Relaxed crystal structures

Ba2NiPtO6 (P-3m1), relaxed in r2SCAN+U:
{"group": "P-3m1", "cell": {"a": 5.672, "c": 5.134}, "sites": [["Ba", "2d", "1/3", "2/3", 0.7853], ["Ni", "1a", 0, 0, 0], ["Pt", "1b", 0, 0, 0.5], ["O", "6i", 0.1495, 0.299, 0.2297]]}

Ra2NiPtO6 (P-3m1), relaxed in r2SCAN+U:
{"group": "P-3m1", "cell": {"a": 5.816, "c": 5.141}, "sites": [["Ra", "2d", "1/3", "2/3", 0.7751], ["Ni", "1a", 0, 0, 0], ["Pt", "1b", 0, 0, 0.5], ["O", "6i", 0.1461, 0.2922, 0.2304]]}

Ba3Ni2PtO9 (P63/mmc), relaxed in r2SCAN+U:
{"group": "P6_3/mmc", "cell": {"a": 5.663, "c": 15.037}, "sites": [["Ba", "2d", "1/3", "2/3", 0.75], ["Ba", "4f", "1/3", "2/3", 0.0947], ["Pt", "2a", 0, 0, 0], ["Ni", "4e", 0, 0, 0.1708], ["O", "6h", 0.1472, 0.2944, 0.25], ["O", "12k", 0.8504, 0.7008, 0.0922]]}

Ba3Ni2PdO9 (P63/mmc), relaxed in r2SCAN+U:
{"group": "P6_3/mmc", "cell": {"a": 5.667, "c": 14.857}, "sites": [["Ba", "2d", "1/3", "2/3", 0.75], ["Ba", "4f", "1/3", "2/3", 0.092], ["Pd", "2a", 0, 0, 0], ["Ni", "4e", 0, 0, 0.1698], ["O", "6h", 0.1468, 0.2936, 0.25], ["O", "12k", 0.8498, 0.6996, 0.091]]}

Ba3Ni2PtO9 (Pnma), relaxed in r2SCAN+U:
{"group": "Pnma", "cell": {"a": 15.192, "b": 5.68, "c": 9.77}, "sites": [["Ba", "4c", 0.0882, 0.25, 0.0833], ["Ba", "4c", 0.2536, 0.25, 0.413], ["Ba", "4c", 0.4111, 0.25, 0.0816], ["Ni", "4c", 0.1447, 0.25, 0.748], ["Ni", "4c", 0.3033, 0.25, 0.7482], ["Pt", "4c", 0.4742, 0.25, 0.7499], ["O", "4c", 0.0639, 0.25, 0.5988], ["O", "4c", 0.2235, 0.25, 0.894], ["O", "4c", 0.3828, 0.25, 0.5997], ["O", "8d", 0.0654, 0.0264, 0.8243], ["O", "8d", 0.1182, 0.5277, 0.3231], ["O", "8d", 0.2239, 0.0327, 0.6745]]}

Ba2NiPtO6 (P21/m), relaxed in r2SCAN+U:
{"group": "P2_1/m", "cell": {"a": 5.199, "b": 5.694, "c": 9.747, "beta": 89.96}, "sites": [["Ba", "2e", 0.2435, 0.25, 0.0834], ["Ba", "2e", 0.7622, 0.25, 0.4148], ["Ni", "2e", 0.9072, 0.25, 0.7497], ["Pt", "2e", 0.4078, 0.25, 0.7493], ["O", "2e", 0.1368, 0.25, 0.6003], ["O", "4f", 0.1374, 0.0287, 0.8242], ["O", "2e", 0.6735, 0.25, 0.8995], ["O", "4f", 0.6748, 0.028, 0.6744]]}

Ba2NiTiO6 (P-3m1), relaxed in r2SCAN+U:
{"group": "P-3m1", "cell": {"a": 5.743, "c": 4.898}, "sites": [["Ba", "2d", "1/3", "2/3", 0.2074], ["Ni", "1a", 0, 0, 0], ["Ti", "1b", 0, 0, 0.5], ["O", "6i", 0.1491, 0.8509, 0.7613]]}

Ba2NiPtO6 (P31m), relaxed in r2SCAN+U:
{"group": "P31m", "cell": {"a": 9.806, "c": 5.196}, "sites": [["Ba", "3c", 0.6647, 0, 0.24], ["Ba", "3c", 0.3333, 0, 0.76], ["Ni", "1a", 0, 0, 0.1015], ["Pt", "1a", 0, 0, 0.6009], ["Ni", "2b", "1/3", "2/3", 0.9156], ["Pt", "2b", "1/3", "2/3", 0.4163], ["O", "3c", 0.1491, 0, 0.3344], ["O", "3c", 0.8517, 0, 0.8716], ["O", "6d", 0.4823, 0.6677, 0.1457], ["O", "6d", 0.1842, 0.6663, 0.683]]}

Ba2NiPtO6 (R-3m), relaxed in r2SCAN+U:
{"group": "R-3m", "cell": {"a": 5.746, "c": 28.736}, "sites": [["Ba", "6c", 0, 0, 0.1256], ["Ba", "6c", 0, 0, 0.2906], ["Ni", "3a", 0, 0, 0], ["Ni", "3b", 0, 0, 0.5], ["Pt", "6c", 0, 0, 0.4108], ["O", "18h", 0.4813, 0.5187, 0.1254], ["O", "18h", 0.5001, 0.4999, 0.292]]}

Ba2NiPtO6 (Fm-3m), relaxed in r2SCAN+U:
{"group": "Fm-3m", "cell": {"a": 8.066}, "sites": [["Ba", "8c", 0.25, 0.25, 0.25], ["Pt", "4a", 0, 0, 0], ["Ni", "4b", 0.5, 0.5, 0.5], ["O", "24e", 0.2433, 0, 0]]}
